Relaxed structures: R-3 CaPtF6(10-11) on P43212 ZnP2(001)

4 cells of CaPtF6(10-11) on 4 of ZnP2(001), with [1-210] along [100]; the film is strained by −0.6% and −3.0% in the plane and +2.8% along its normal. The learned potential PET-MAD placed the film on the substrate, for up to three pairs of terminations. DFT then relaxed up to 6 Å on each side of the interface, with the rest of the substrate held and the rest of the film rigid, and the same atoms of each slab alone.

The interface (20 Ca, 120 F, 64 P, 20 Pt and 32 Zn atoms), relaxed in r2SCAN+rVV10:
256
Lattice="-10.0732 0 0 -5.0366 -10.0732 0 0 0 51.84" pbc="T T F"
P -11.48 -9.062 6.544
P -6.443 -9.062 6.544
P -11.48 -4.025 6.544
P -6.443 -4.025 6.544
Zn -8.041 -5.67 6.952
Zn -3.005 -5.67 6.952
Zn -8.041 -0.633 6.952
Zn -3.005 -0.633 6.952
P -15.076 -10.038 7.939
P -10.039 -10.038 7.939
P -12.478 -7.681 7.894
P -7.441 -7.681 7.894
P -10.039 -5.001 7.939
P -5.003 -5.001 7.939
P -7.441 -2.644 7.894
P -2.405 -2.644 7.894
P -14.139 -8.483 9.137
P -9.102 -8.483 9.137
P -9.102 -3.447 9.137
P -4.066 -3.447 9.137
Zn -10.771 -6.805 9.284
Zn -5.735 -6.805 9.284
Zn -10.771 -1.768 9.284
Zn -5.735 -1.768 9.284
Zn -13.366 -9.392 11.136
Zn -8.33 -9.392 11.136
Zn -8.33 -4.355 11.136
Zn -3.293 -4.355 11.136
P -11.679 -6.036 11.29
P -6.642 -6.036 11.29
P -6.642 -0.999 11.29
P -1.606 -0.999 11.29
P -12.55 -7.651 12.519
P -7.513 -7.651 12.519
P -10.115 -5.133 12.484
P -5.078 -5.133 12.484
P -7.513 -2.615 12.519
P -2.477 -2.615 12.519
P -10.115 -0.096 12.484
P -5.078 -0.096 12.484
P -10.986 -8.554 13.713
P -5.949 -8.554 13.713
P -10.986 -3.518 13.713
P -5.949 -3.518 13.713
Zn -9.298 -6.873 13.867
Zn -4.262 -6.873 13.867
Zn -9.298 -1.837 13.867
Zn -4.262 -1.837 13.867
Zn -11.91 -9.298 15.728
Zn -6.873 -9.298 15.728
Zn -11.91 -4.262 15.728
Zn -6.873 -4.262 15.728
P -8.554 -5.949 15.882
P -3.518 -5.949 15.882
P -8.554 -0.913 15.882
P -3.518 -0.913 15.882
P -12.688 -7.513 17.076
P -7.651 -7.513 17.076
P -10.169 -5.078 17.111
P -5.133 -5.078 17.111
P -7.651 -2.477 17.076
P -2.615 -2.477 17.076
P -5.133 -0.042 17.111
P -0.096 -0.042 17.111
P -11.074 -6.634 18.333
P -6.032 -6.647 18.314
P -6.023 -1.613 18.292
P -0.989 -1.611 18.315
Zn -9.381 -8.327 18.468
Zn -4.358 -8.328 18.451
Zn -9.385 -3.303 18.457
Zn -4.345 -3.306 18.473
Zn -1.767 -0.717 20.343
Zn -6.749 -0.642 20.265
P -13.506 -9.081 20.443
Zn -6.761 -5.75 20.351
Zn -11.869 -5.697 20.36
P -8.439 -4.09 20.43
P -8.433 -9.045 20.48
P -3.482 -4.027 20.522
P -10.019 -9.983 21.628
P -7.551 -2.42 21.563
P -15.003 -10.059 21.673
P -12.713 -7.444 21.736
P -5.036 -4.953 21.733
P -10.015 -4.923 21.706
P -2.605 -2.419 21.743
P -7.631 -7.436 21.769
Zn -10.855 -8.201 22.918
Zn -5.732 -8.21 22.927
P -9.024 -1.553 22.858
P -9.198 -6.506 22.959
P -4.106 -6.503 22.996
Zn -5.762 -3.059 22.988
P -4.091 -1.402 22.957
Zn -10.826 -3.131 23.195
F -1.221 -1.56 24.334
F -11.445 -4.59 24.433
F -11.325 -9.056 24.681
F -6.595 -5.138 24.704
F -6.031 -9.093 24.822
F -3.946 -3.78 24.757
F -6.59 -2.525 24.806
F -8.951 -3.852 24.873
F -8.67 -8.597 25.401
Ca -2.755 -0.682 25.539
F -13.857 -7.738 25.77
Ca -4.625 -5.581 25.873
Pt -2.303 -3.614 25.87
Pt -7.393 -3.865 25.968
F -10.891 -6.888 26.333
Pt -10.379 -8.732 26.36
F -9.203 -0.46 26.434
F -4.893 -0.584 26.534
Pt -5.115 -8.881 26.571
F -6.16 -7.205 26.747
F -10.808 -3.382 27.027
F -8.139 -5.253 27.117
F -5.731 -3.838 27.065
F -3.23 -2.422 27.162
F -12.012 -9 27.319
F -8.005 -2.576 27.266
F -1.422 -0.022 27.341
F -3.505 -5.554 27.639
F -9.39 -8.379 27.998
F -4.32 -8.541 28.286
Ca -9.946 -1.901 28.388
Ca -7.67 -6.949 28.526
Ca -5.069 -2.031 28.471
Ca -12.474 -7.083 28.554
F -10.641 -5.828 29.027
F -8.109 -0.802 29.037
F -5.793 -5.803 29.093
F -3.253 -0.775 29.09
F -6.723 -8.655 29.715
F -9.207 -3.632 29.724
F -4.174 -3.616 29.751
F -11.604 -8.666 29.884
F -8.424 -6.191 30.447
F -3.387 -6.191 30.447
F -5.906 -1.154 30.447
F -0.869 -1.154 30.447
Pt -10.013 -5.105 30.712
Pt -4.976 -5.105 30.712
Pt -7.495 -0.068 30.712
Pt -2.458 -0.068 30.712
F -14.118 -9.054 30.979
F -9.082 -9.054 30.979
F -11.6 -4.018 30.979
F -6.564 -4.018 30.979
F -10.895 -6.526 31.69
F -5.858 -6.526 31.69
F -8.377 -1.489 31.69
F -3.34 -1.489 31.69
F -11.832 -9.473 32.4
F -6.795 -9.473 32.4
F -9.313 -4.437 32.4
F -4.277 -4.437 32.4
Ca -10.012 -8.225 32.877
Ca -4.975 -8.225 32.877
Ca -7.494 -3.188 32.877
Ca -2.457 -3.188 32.877
F -13.229 -6.973 33.352
F -8.193 -6.973 33.352
F -10.711 -1.936 33.352
F -5.675 -1.936 33.352
F -14.163 -9.923 34.062
F -9.126 -9.923 34.062
F -11.645 -4.887 34.062
F -6.608 -4.887 34.062
F -10.942 -7.39 34.776
F -5.906 -7.39 34.776
F -8.424 -2.354 34.776
F -3.387 -2.354 34.776
Pt -12.531 -6.304 35.041
Pt -7.495 -6.304 35.041
Pt -10.013 -1.268 35.041
Pt -4.976 -1.268 35.041
F -9.082 -5.217 35.307
F -4.045 -5.217 35.307
F -6.564 -0.18 35.307
F -1.527 -0.18 35.307
F -13.413 -7.725 36.019
F -8.377 -7.725 36.019
F -10.895 -2.689 36.019
F -5.858 -2.689 36.019
F -11.832 -5.636 36.728
F -6.795 -5.636 36.728
F -9.313 -0.599 36.728
F -4.277 -0.599 36.728
Ca -12.53 -9.424 37.206
Ca -7.494 -9.424 37.206
Ca -10.012 -4.388 37.206
Ca -4.975 -4.388 37.206
F -10.711 -8.172 37.681
F -5.675 -8.172 37.681
F -8.193 -3.136 37.681
F -3.156 -3.136 37.681
F -9.126 -6.086 38.391
F -4.09 -6.086 38.391
F -6.608 -1.049 38.391
F -1.571 -1.049 38.391
F -13.46 -8.59 39.104
F -8.424 -8.59 39.104
F -10.942 -3.553 39.104
F -5.906 -3.553 39.104
Pt -10.013 -7.504 39.37
Pt -4.976 -7.504 39.37
Pt -7.495 -2.467 39.37
Pt -2.458 -2.467 39.37
F -11.6 -6.416 39.636
F -6.564 -6.416 39.636
F -9.082 -1.38 39.636
F -4.045 -1.38 39.636
F -10.861 -8.985 40.265
F -8.343 -3.949 40.265
F -5.826 -8.948 40.358
F -3.307 -3.911 40.358
F -4.238 -6.749 41.006
F -1.72 -1.712 41.006
F -9.219 -7.06 41.066
F -6.701 -2.023 41.066
Ca -7.682 -5.579 41.626
Ca -12.418 -5.539 41.561
Ca -9.9 -0.503 41.561
Ca -5.164 -0.542 41.626
F -12.634 -10.007 41.821
F -10.116 -4.971 41.821
F -8.399 -9.384 42.178
F -5.881 -4.347 42.178
F -11.922 -7.447 42.528
F -9.403 -2.41 42.528
F -6.575 -7.301 42.804
F -4.057 -2.265 42.804
F -4.418 -8.539 43.016
F -1.899 -3.502 43.016
Pt -12.646 -9.007 43.471
F -3.769 -5.246 43.475
Pt -10.127 -3.971 43.471
F -1.251 -0.209 43.475
F -10.826 -9.586 43.697
F -8.308 -4.55 43.697
Pt -7.546 -8.717 43.777
Pt -5.028 -3.68 43.777
F -8.795 -7.324 44.02
F -6.276 -2.288 44.02
F -10.906 -5.479 44.338
F -8.387 -0.443 44.338
Ca -4.841 -6.955 44.545
Ca -2.323 -1.918 44.545
F -8.453 -10.054 44.846
F -5.935 -5.017 44.846
F -12.918 -7.922 45.086
F -10.399 -2.885 45.086
F -6.567 -8.118 45.367
F -4.048 -3.082 45.367

The strained slab of R-3 CaPtF6(10-11) alone (20 Ca, 120 F and 20 Pt atoms), relaxed in r2SCAN+rVV10:
160
Lattice="-10.0732 0 0 -5.0366 -10.0732 0 0 0 34.56" pbc="T T F"
F -5.873 -9.418 6.975
F -3.355 -4.38 6.975
F -9.603 -9.633 7.255
F -7.085 -4.597 7.255
F -3.978 -7.475 7.502
F -1.46 -2.439 7.502
Ca -5.085 -5.55 7.769
Ca -2.567 -0.514 7.769
F -9.067 -7.037 8.007
F -6.549 -2.001 8.005
F -11.187 -5.167 8.292
F -8.67 -0.13 8.293
Pt -4.887 -8.82 8.555
F -11.676 -7.949 8.644
Pt -2.368 -3.784 8.555
F -9.158 -2.913 8.644
Pt -9.858 -8.542 8.867
F -6.141 -7.258 8.859
Pt -7.34 -3.506 8.867
F -3.623 -2.221 8.859
F -8.011 -9.021 9.305
F -5.493 -3.984 9.305
F -3.335 -5.217 9.505
F -0.815 -0.181 9.504
F -8.079 -5.06 9.802
F -5.561 -0.024 9.801
F -14.095 -8.156 10.146
F -11.577 -3.12 10.145
F -9.861 -7.536 10.512
F -7.342 -2.498 10.511
Ca -12.305 -6.918 10.706
Ca -9.786 -1.882 10.706
Ca -7.575 -6.964 10.763
Ca -5.056 -1.927 10.763
F -5.676 -5.758 11.314
F -10.77 -5.444 11.255
F -3.158 -0.722 11.314
F -8.251 -0.407 11.255
F -6.611 -8.597 11.956
F -4.093 -3.56 11.956
F -11.646 -8.557 12.056
F -9.127 -3.52 12.056
F -8.387 -6.088 12.685
F -3.35 -6.088 12.685
F -5.869 -1.051 12.685
F -0.832 -1.051 12.685
Pt -12.494 -10.038 12.951
Pt -7.457 -10.038 12.951
Pt -9.976 -5.002 12.951
Pt -4.939 -5.002 12.951
F -14.082 -8.951 13.217
F -9.045 -8.951 13.217
F -11.563 -3.914 13.217
F -6.527 -3.914 13.217
F -10.858 -6.423 13.929
F -5.821 -6.423 13.929
F -8.339 -1.386 13.929
F -3.303 -1.386 13.929
F -11.795 -9.37 14.638
F -6.758 -9.37 14.638
F -9.276 -4.333 14.638
F -4.24 -4.333 14.638
Ca -9.975 -8.122 15.116
Ca -4.938 -8.122 15.116
Ca -7.457 -3.085 15.116
Ca -2.42 -3.085 15.116
F -13.193 -6.87 15.59
F -8.156 -6.87 15.59
F -10.674 -1.833 15.59
F -5.638 -1.833 15.59
F -14.126 -9.82 16.301
F -9.089 -9.82 16.301
F -11.608 -4.783 16.301
F -6.571 -4.783 16.301
F -10.905 -7.287 17.014
F -5.869 -7.287 17.014
F -8.387 -2.251 17.014
F -3.35 -2.251 17.014
Pt -12.494 -6.201 17.28
Pt -7.457 -6.201 17.28
Pt -9.976 -1.165 17.28
Pt -4.939 -1.165 17.28
F -9.045 -5.114 17.546
F -4.008 -5.114 17.546
F -6.527 -0.077 17.546
F -1.49 -0.077 17.546
F -13.376 -7.622 18.258
F -8.339 -7.622 18.258
F -10.858 -2.585 18.258
F -5.821 -2.585 18.258
F -11.795 -5.533 18.967
F -6.758 -5.533 18.967
F -9.276 -0.496 18.967
F -4.24 -0.496 18.967
Ca -12.493 -9.321 19.445
Ca -7.457 -9.321 19.445
Ca -9.975 -4.284 19.445
Ca -4.938 -4.284 19.445
F -10.674 -8.069 19.919
F -5.638 -8.069 19.919
F -8.156 -3.032 19.919
F -3.119 -3.032 19.919
F -9.089 -5.983 20.63
F -4.053 -5.983 20.63
F -6.571 -0.946 20.63
F -1.534 -0.946 20.63
F -13.424 -8.487 21.343
F -8.387 -8.487 21.343
F -10.905 -3.45 21.343
F -5.869 -3.45 21.343
Pt -9.976 -7.401 21.609
Pt -4.939 -7.401 21.609
Pt -7.458 -2.364 21.609
Pt -2.421 -2.364 21.609
F -11.563 -6.313 21.875
F -6.527 -6.313 21.875
F -9.045 -1.276 21.875
F -4.008 -1.276 21.875
F -10.824 -8.882 22.504
F -8.306 -3.845 22.504
F -5.789 -8.844 22.597
F -3.27 -3.808 22.597
F -4.201 -6.646 23.245
F -1.683 -1.609 23.245
F -9.182 -6.957 23.304
F -6.664 -1.92 23.304
Ca -12.381 -5.436 23.8
Ca -9.863 -0.4 23.8
Ca -7.645 -5.476 23.865
Ca -5.127 -0.439 23.865
F -12.598 -9.904 24.06
F -10.079 -4.867 24.06
F -8.362 -9.28 24.417
F -5.844 -4.244 24.417
F -11.884 -7.343 24.767
F -9.366 -2.307 24.767
F -6.538 -7.198 25.043
F -4.02 -2.162 25.043
F -4.381 -8.435 25.255
F -1.862 -3.399 25.255
Pt -12.609 -8.904 25.71
F -3.733 -5.143 25.714
Pt -10.09 -3.868 25.71
F -1.214 -0.106 25.714
F -10.789 -9.483 25.936
F -8.271 -4.447 25.936
Pt -7.509 -8.614 26.015
Pt -4.991 -3.577 26.015
F -8.758 -7.221 26.259
F -6.239 -2.184 26.259
F -10.869 -5.376 26.577
F -8.35 -0.34 26.577
Ca -4.804 -6.852 26.784
Ca -2.286 -1.815 26.784
F -8.416 -9.951 27.085
F -5.898 -4.914 27.085
F -12.881 -7.819 27.325
F -10.362 -2.782 27.325
F -6.53 -8.015 27.606
F -4.011 -2.978 27.606
